Relaxed crystal structures

BeS (F-43m), relaxed in PBE:
{"group": "F-43m", "cell": {"a": 4.876}, "sites": [["Be", "4a", 0, 0, 0], ["S", "4c", 0.25, 0.25, 0.25]]}

B4O5S (C2), relaxed in PBE:
{"group": "I2", "cell": {"a": 11.964, "b": 11.959, "c": 9.615, "beta": 108.34}, "sites": [["B", "4c", 0.0756, 0.0444, -0.0675], ["B", "4c", 0.1691, 0.1883, -0.2323], ["B", "4c", 0.2667, 0.0185, -0.1077], ["B", "4c", 0.3959, -0.1528, -0.0875], ["S", "4c", 0.0352, 0.1716, -0.179], ["O", "2a", 0, 0.002, 0], ["O", "2b", 0, 0.3023, 0.5], ["O", "4c", 0.1782, -0.0131, -0.0521], ["O", "4c", 0.2612, 0.1141, -0.1895], ["O", "4c", 0.3673, -0.0439, -0.0751], ["O", "4c", 0.1821, 0.2791, -0.312]]}

B2O2S (I41), relaxed in PBE:
{"group": "I4_1", "cell": {"a": 12.547, "c": 9.134}, "sites": [["B", "8b", -0.2059, 0.2958, -0.035], ["B", "8b", -0.074, 0.4515, -0.0692], ["O", "8b", -0.224, 0.2701, 0.1092], ["O", "8b", -0.165, 0.3947, -0.0684], ["S", "8b", -0.0645, 0.598, -0.0707]]}
